Relaxed structures from a DFT study of an O vacancy near the interface of amorphous HfO2 on amorphous In3GaZn2O8

They can include metastable forms and reference structures, such as a clean host or a free molecule. Learned potentials proposed many of the starting structures, and made any amorphous part.

A periodic cell (Ga20Hf80In60O319Zn40, charge +2), relaxed in HSE06:
519
Lattice="11 11 0 -11 11 0 0 0 26.6804" pbc="T T T"
O -5.78 14.363 0.042
O 4.348 5.879 0.331
In 1.695 9.268 0.268
O 4.336 16.753 0.333
In 1.735 20.229 0.265
O -5.941 10.965 0.506
O 5.029 11.067 0.554
O -7.507 8.272 0.727
O 3.466 8.341 0.721
Ga 0.816 15.077 0.749
Ga 0.836 4.085 0.751
O -0.495 5.402 0.924
O -0.518 16.382 0.902
In -1.356 1.835 0.954
In -1.367 12.821 0.951
O 0.389 7.807 1.127
Zn -5.981 12.778 1.131
Zn 5.059 12.924 1.129
O 0.453 18.744 1.094
O -3.971 5.296 1.438
Zn -4.103 7.374 1.42
Zn 6.915 7.46 1.432
O -3.952 16.387 1.402
O -3.596 9.691 1.483
O 7.434 9.68 1.464
O -2.155 7.36 1.574
O -2.115 18.387 1.586
In -1.404 9.403 1.787
In -1.387 20.417 1.793
O 0.611 2.59 1.914
O 1.94 5.092 1.945
O 0.687 10.239 1.902
In 1.899 11.964 1.927
O 0.582 13.594 1.908
O 0.693 21.185 1.893
In -6.147 9.504 1.985
In 4.816 9.564 1.974
In -9.12 11.921 1.961
Zn -5.232 15.11 2.041
O 1.932 16.058 1.966
In 3.635 6.577 2.111
In 3.656 17.515 2.107
Zn 7.204 11.422 2.289
In -2.122 16.279 2.348
In -2.101 5.266 2.358
Ga 0.716 6.468 2.399
Zn -3.791 11.418 2.359
Ga 0.737 17.451 2.407
O -1.767 11.414 2.462
O 9.236 11.422 2.49
O -7.46 13.109 2.479
O 3.552 13.173 2.454
O -4.566 13.274 2.453
O 6.452 13.301 2.517
Zn 5.946 15.149 2.498
O 5.362 7.673 2.746
O -1.817 3.205 2.771
O -5.621 7.61 2.765
O -1.839 14.227 2.779
O -7.899 10.387 2.947
O 3.084 10.438 2.948
Zn 3.048 3.833 3.235
O 4.629 5.04 3.328
O 2.089 7.38 3.278
Zn 2.999 14.829 3.288
O 2.116 18.344 3.29
O 4.588 16.042 3.472
O -5.269 10.691 3.58
O 5.748 10.737 3.556
O -0.505 16.954 3.649
O -0.523 6 3.659
In 1.491 9.273 3.691
In 1.518 20.235 3.709
O -0.776 9.128 3.888
Zn -6.835 11.821 3.915
Zn 4.185 11.868 3.87
Zn -3.332 13.541 3.909
O -0.737 20.098 3.9
In 0.018 3.307 3.997
Zn 7.779 13.425 3.97
In -0.027 14.398 4.003
O -3.119 5.624 4.238
O 0.686 1.234 4.317
O 0.611 12.333 4.338
O -3.084 16.651 4.255
In 9.926 11.119 4.525
In -1.094 11.154 4.503
In 5.761 6.564 4.575
In -1.792 18.398 4.634
O 1.849 4.002 4.704
In -5.254 6.587 4.673
In -1.79 7.404 4.653
O 7.256 8.118 4.816
O 1.821 15.02 4.773
O -3.747 8.095 4.898
O -3.041 11.714 4.866
O 7.992 11.666 4.95
In -4.404 9.933 5.337
In 6.591 9.934 5.318
O 3.418 12.314 5.531
O -1.202 3.643 5.621
O 3.796 6.915 5.65
O -7.496 12.272 5.615
O 1.798 9.345 5.746
O -3.974 14.147 5.659
O 7.053 14.081 5.678
O -1.221 14.729 5.665
O 3.814 17.947 5.699
Ga -2.914 4.636 5.835
O -9.183 9.337 5.775
Ga -2.94 15.691 5.872
In 2.542 5.283 6.162
In 2.6 16.292 6.209
O -4.699 5.493 6.34
O 4.696 9.706 6.331
In -9.457 11.983 6.273
In 1.478 12.086 6.261
O -4.694 16.591 6.312
O -6.248 9.71 6.432
O -1.099 7.893 6.538
Ga 3.298 8.473 6.491
O -0.418 11.041 6.542
O 10.605 10.982 6.531
Ga -7.671 8.503 6.553
O -1.149 18.817 6.554
In -3.367 12.45 6.828
Zn -5.545 14.628 6.84
Ga 4.212 11.395 6.926
In 7.587 12.409 6.948
Zn 5.485 14.587 6.853
Zn 0.26 9.187 6.974
Zn 0.229 20.114 6.952
Ga -6.689 11.413 7.066
O 7.391 10.345 7.211
O -3.545 10.397 7.184
O 3.773 4.286 7.441
O -2.194 5.26 7.444
O 5.528 12.564 7.398
O 0.982 5.477 7.463
O -5.375 12.623 7.473
O 3.81 15.253 7.479
O 1.009 16.511 7.482
In -0.431 3.911 7.642
In -0.387 14.955 7.617
O -2.257 16.207 7.575
O 0.828 2.172 7.906
Ga -1.82 6.982 7.913
O 2.692 11.276 7.944
O -8.257 11.23 7.986
O 0.805 13.218 7.957
Ga -1.923 17.989 7.959
O -1.949 2.291 8.059
Zn 6.146 6.2 8.092
O -1.99 13.285 8.07
Zn -4.614 6.021 8.153
O 2.751 8.114 8.226
O 2.781 19.099 8.27
In -0.748 11.595 8.602
In 10.263 11.567 8.564
O -3.431 7.514 8.705
O 7.476 7.534 8.744
O -4.806 15.228 8.704
O 6.321 15.059 8.798
O 0.394 20.729 8.842
Zn 1.453 6.695 8.945
O 0.391 9.768 8.889
In -3.961 9.563 9.032
Zn 1.439 17.722 8.972
In 6.987 9.658 9.101
O -0.577 7.005 9.281
Zn -8.877 12.886 9.342
O -0.645 18.018 9.298
Zn 5.402 12.313 9.407
Zn 2.143 12.874 9.351
In 4.205 4.476 9.496
Zn -5.416 12.511 9.503
In -2.995 14.698 9.453
In 4.296 15.463 9.514
In -8.541 9.745 9.557
In 2.578 9.764 9.553
O 4.976 10.383 9.596
O -5.736 10.585 9.571
In -2.991 3.34 9.732
O 7.267 12.235 9.713
O -0.975 4.216 9.779
O -5.726 6.395 9.796
O 5.186 6.468 9.821
O 8.982 10.026 9.755
O -2.08 10.203 9.751
O -0.954 15.259 9.782
O -7.046 13.462 9.869
O 3.964 13.455 9.886
O 2.654 16.675 10.223
O 2.601 5.645 10.261
Ga -0.523 8.782 10.261
O -3.733 12.96 10.254
Ga -0.574 19.805 10.261
O -0.624 1.173 10.522
O -0.581 12.24 10.597
O 1.344 8.037 10.722
O 1.26 19.047 10.719
Ga -1.207 5.885 10.764
O -8.748 11.43 10.756
O 2.294 11.439 10.776
Ga -1.215 16.948 10.807
In -4.012 6.996 10.987
In 6.947 7.011 10.972
In 3.706 7.188 11.141
O -4.406 8.982 11.119
In 3.804 18.19 11.092
O 1.614 2.95 11.192
O -2.99 5.24 11.164
O 6.614 9.045 11.175
O 1.645 13.963 11.246
O -2.994 16.177 11.162
O -1.863 7.658 11.274
In 8.469 11.577 11.265
In -2.522 11.709 11.279
O -1.93 18.636 11.341
O -7.395 9.167 11.373
Ga -5.806 10.149 11.477
In -0.369 14.121 11.476
In -0.422 3.009 11.566
O 3.537 9.152 11.574
Ga 5.141 10.114 11.56
O -2.517 2.695 11.756
Zn -10.3 11.38 11.872
Zn 0.734 11.354 11.866
In -7.487 12.902 11.903
In 3.607 12.931 11.922
O -0.267 9.651 12.006
O 3.998 4.05 12.115
In 2.001 4.758 12.123
O 4.04 15.083 12.091
In 2.044 15.836 12.073
O -0.266 20.674 12.081
O -0.139 5.236 12.167
O -5.636 11.882 12.241
O 5.457 11.874 12.222
O -0.127 16.287 12.155
O -5.622 6.729 12.532
O 5.376 6.712 12.531
O -2.01 13.48 12.587
In 1.262 8.342 12.8
In 1.27 19.325 12.79
Zn -2.977 4.186 12.906
O -3.065 10.664 12.943
Zn -2.93 15.162 12.937
In -1.95 8.822 13.03
O 8.045 10.718 13.067
In -1.948 19.806 13.087
O -0.223 1.518 13.171
Ga 4.993 5.04 13.241
O 2.57 6.627 13.191
O 2.581 17.627 13.153
Ga 4.964 16.088 13.28
O -5.851 9.838 13.639
O 0.193 11.854 13.63
O -8.433 12.014 13.559
O 5.15 9.841 13.652
O 2.818 12.156 13.667
O -0.359 7.503 13.845
O -4.601 15.054 13.798
O 6.377 15.091 13.819
Zn -5.155 8.056 13.946
O 1.202 15.001 13.878
O -0.353 18.528 13.877
O 1.204 3.953 13.986
Zn 5.841 8.042 13.958
O -3.298 7.733 14.063
O 7.69 7.733 14.106
Hf -4.679 11.403 14.177
Hf 6.309 11.403 14.235
Zn -1.543 12.412 14.246
Zn -7.653 10.388 14.313
O -1.827 4.612 14.409
Hf -0.058 5.594 14.361
Zn 3.336 10.38 14.356
Hf -0.052 16.647 14.399
O -1.845 15.719 14.475
Hf 1.313 13.198 14.637
O 2.213 19.779 14.635
Hf 1.149 2.023 14.698
O 2.12 8.81 14.735
Zn 9.725 11.719 14.719
O 4.305 5.265 14.969
O 4.297 16.297 15.01
O -5.793 12.914 15.118
O 5.23 12.94 15.139
Hf 3.15 6.936 15.249
O -2.915 11.592 15.275
Hf 3.131 18.017 15.338
O -10.528 10.966 15.401
Zn -2.744 6.707 15.534
O 8.005 11.409 15.454
O -0.495 13.51 15.583
Zn -2.735 17.688 15.565
O -0.615 2.426 15.664
O 4.858 7.949 15.656
O -6.097 7.968 15.665
O 1.484 5.99 15.829
Hf -5.169 14.878 15.788
Hf 5.807 14.9 15.794
O 1.478 16.933 15.813
O 5.675 10.702 16.132
O -1.012 5.935 16.249
O -5.075 10.742 16.162
O -8.563 13.352 16.238
O -7.861 10.708 16.276
O 2.875 10.841 16.259
O 2.457 13.442 16.259
O -0.974 16.982 16.307
Hf -1.771 3.866 16.435
O -4.028 5.436 16.396
O -3.482 13.848 16.387
O 7.476 13.812 16.416
O -4.09 16.466 16.406
Hf -1.706 14.903 16.469
Hf -9.627 9.756 16.677
Hf 1.558 9.442 16.93
Hf -6.632 12.182 16.861
Hf 4.299 12.211 16.852
O -3.326 7.928 17.05
O 7.647 7.944 17.054
Hf -5.157 8.922 17.182
Hf 5.808 8.915 17.191
Hf -3.165 11.913 17.238
O 2.496 18.84 17.247
O -6.356 14.386 17.342
O 2.638 7.88 17.362
O -0.142 8.232 17.397
Hf 7.804 11.95 17.37
O 4.646 14.385 17.36
O -0.184 19.32 17.386
O 0.149 4.104 17.581
O -1.449 10.672 17.586
O 0.158 15.099 17.622
Hf 0.561 6.265 17.661
O 9.484 10.705 17.691
Hf 0.675 17.454 17.669
Hf 2.063 3.29 17.922
Hf 2.036 14.329 17.965
O -2.331 4.667 18.229
O -1.719 13.069 18.204
O -2.357 15.658 18.23
O -1.739 2.091 18.271
Hf -1.94 8.817 18.333
O -5.005 12.277 18.297
O 5.937 12.261 18.309
Hf -1.953 19.821 18.333
Hf -3.892 6.025 18.36
O -5.658 7.394 18.429
Hf -3.917 17.03 18.363
O 5.352 7.4 18.465
O -6.46 9.905 18.5
O 4.481 9.895 18.517
O -3.718 10.034 18.493
O 7.21 10.037 18.485
O -9.687 10.685 18.476
O 1.33 10.568 18.554
O 2.163 5.184 18.691
O -7.606 12.866 18.686
O 3.371 12.87 18.692
O 2.206 16.205 18.717
O 0.922 2.142 19.132
O 0.921 13.078 19.111
Hf -0.485 0.564 19.247
Hf -0.505 11.558 19.228
O -5.01 15.797 19.322
O 6.003 15.802 19.319
Hf -7.346 8.156 19.392
Hf -0.946 14.676 19.444
Hf -0.926 3.671 19.457
O -0.299 5.872 19.533
O -2.614 7.198 19.494
Hf 3.699 8.139 19.491
Hf -5.729 13.983 19.461
Hf 5.255 13.992 19.453
O -0.296 16.89 19.506
O -2.635 18.204 19.492
O 1.527 18.725 19.73
O 1.572 7.74 19.819
O -0.964 9.502 19.978
Hf -5.063 10.704 20.009
Hf 5.9 10.703 20.023
O -0.962 20.495 19.995
Hf -8.469 11.671 20.108
Hf 2.511 11.68 20.124
O -4.137 13.448 20.511
O 6.846 13.435 20.503
Hf 1.545 16.793 20.641
O -1.134 1.943 20.721
O -2.262 4.497 20.744
Hf 1.562 5.79 20.658
O 3.668 6.497 20.669
O -8.254 9.708 20.73
O -6.444 12.03 20.725
O 4.533 12.038 20.735
O -1.16 12.939 20.68
O -2.263 15.514 20.74
O 3.646 17.583 20.664
O 2.746 9.74 20.812
O -5.901 9.037 20.885
O 5.082 9.03 20.923
O 0.523 3.993 21.038
O -10.327 11.186 21.01
O 0.637 11.195 21.017
O 0.515 14.981 21.002
O 4.308 14.692 21.142
Hf -1.681 17.362 21.134
Hf -1.687 6.342 21.167
Hf 0.727 9.088 21.214
O -6.649 14.678 21.191
Hf 0.73 20.076 21.188
O 7.343 10.636 21.349
O -3.647 10.637 21.364
O -8.66 12.925 21.726
O 2.306 12.931 21.733
O 0.126 6.973 21.892
O 0.127 17.993 21.874
Hf -3.504 14.507 22.001
Hf 7.495 14.486 22.001
Hf 0.36 2.153 22.09
O -2.958 7.605 22.096
Hf 0.313 13.143 22.084
O -2.935 18.632 22.09
Hf 4.41 16.496 22.229
Hf 4.406 5.481 22.29
O -4.576 5.205 22.387
O -4.572 16.234 22.391
O 2.27 16.642 22.533
O 2.272 5.632 22.558
Hf -7.066 9.123 22.587
Hf 3.903 9.176 22.64
Hf -2.78 9.518 22.657
Hf 8.241 9.547 22.652
Hf -6.814 13.14 22.68
Hf 4.163 13.163 22.664
O -0.764 9.387 22.794
O 1.992 19.558 22.808
O -0.746 20.418 22.794
O 1.971 8.567 22.851
O -2.134 5.371 23.086
O -6.78 11.018 23.116
O 4.227 11.069 23.143
O -2.128 16.386 23.077
O -2.063 13.626 23.243
O -2.106 2.629 23.289
O -6.162 7.362 23.263
O 4.8 7.403 23.282
O -4.778 13.36 23.256
O 6.203 13.363 23.26
O 4.047 15.057 23.63
O 0.636 0.687 23.729
O 0.599 11.684 23.72
O -6.927 15.033 23.697
O 0.436 3.251 23.824
Hf -3.74 6.594 23.808
Hf 1.355 6.867 23.841
O 0.446 14.261 23.808
Hf -3.72 17.616 23.785
Hf 1.368 17.875 23.827
O 7.312 8.668 24.249
O -2.363 10.913 24.216
O 8.639 10.929 24.245
O -3.718 8.659 24.259
Hf -1.259 15.217 24.531
Hf -1.275 4.218 24.558
Hf -3.417 12.685 24.647
O -7.755 12.807 24.585
O 3.218 12.855 24.575
Hf -0.483 10.248 24.688
Hf 7.545 12.715 24.684
Hf -0.462 21.263 24.69
O -7.24 9.172 24.837
O -0.058 5.914 24.923
O 3.745 9.247 24.858
O -4.858 11.222 24.94
O -0.061 16.924 24.901
O -5.235 5.793 25.009
O 5.758 5.832 24.99
O 6.153 11.202 24.958
O 2.825 17.302 25.04
O 2.828 6.317 25.052
O 0.587 8.509 25.248
O 0.612 19.518 25.233
Hf 1.196 1.913 25.271
Hf -6.868 11.084 25.258
Hf 4.143 11.158 25.292
Hf 1.172 12.905 25.262
O -2.976 14.519 25.428
O -2.946 3.513 25.504
O -2.582 6.261 25.483
O -2.586 17.267 25.486
Hf -6.495 7.377 25.606
Hf 4.504 7.446 25.594
Hf 3.846 15.324 25.599
Hf 3.865 4.407 25.659
Hf -3.715 9.906 26.09
Hf 7.332 9.907 26.065
O -0.131 0.588 26.195
O -0.389 3.134 26.214
O -1.711 9.164 26.218
O -0.144 11.566 26.188
O -0.417 14.117 26.191
O -1.671 20.161 26.216
O 2.177 3.539 26.273
Zn -4.247 4.672 26.319
O 2.151 14.519 26.282
Zn -4.104 15.829 26.253
Hf -0.98 7.119 26.369
O 5.273 14.17 26.375
Hf -0.951 18.119 26.368
O 6.065 8.337 26.532
O -8.603 11.281 26.521
O 2.376 11.324 26.51
O -4.934 8.287 26.552
O -3.022 11.97 26.589
O 7.974 11.967 26.632
